Relaxed structures from a DFT study of the gas-phase ligand exchange MoCl4 + SiH(CH3)3 → MoHCl3 + SiCl(CH3)3

They can include metastable forms and fragments. Learned potentials proposed many of the starting structures.

The reactants' complex (3 C, 4 Cl, 10 H, 1 Mo and 1 Si atoms, triplet), relaxed in ωB97X-D3(BJ):
19
pbc="F F F"
Mo -2.113 -0.801 -1.354
Cl -0.387 -1.514 -2.605
Cl -2.471 1.403 -1.086
Cl -3.766 -1.197 -2.848
Cl -2.831 -2.161 0.275
C 1.655 -1.276 0.701
H 1.239 -1.969 1.448
H 2.626 -0.912 1.074
H 1.833 -1.835 -0.23
Si 0.504 0.15 0.397
H -0.776 -0.548 -0.019
C 1.112 1.3 -0.926
H 0.38 2.091 -1.143
H 2.039 1.781 -0.569
H 1.342 0.764 -1.857
C -0.017 1.04 1.943
H 0.844 1.557 2.397
H -0.426 0.338 2.686
H -0.788 1.791 1.715
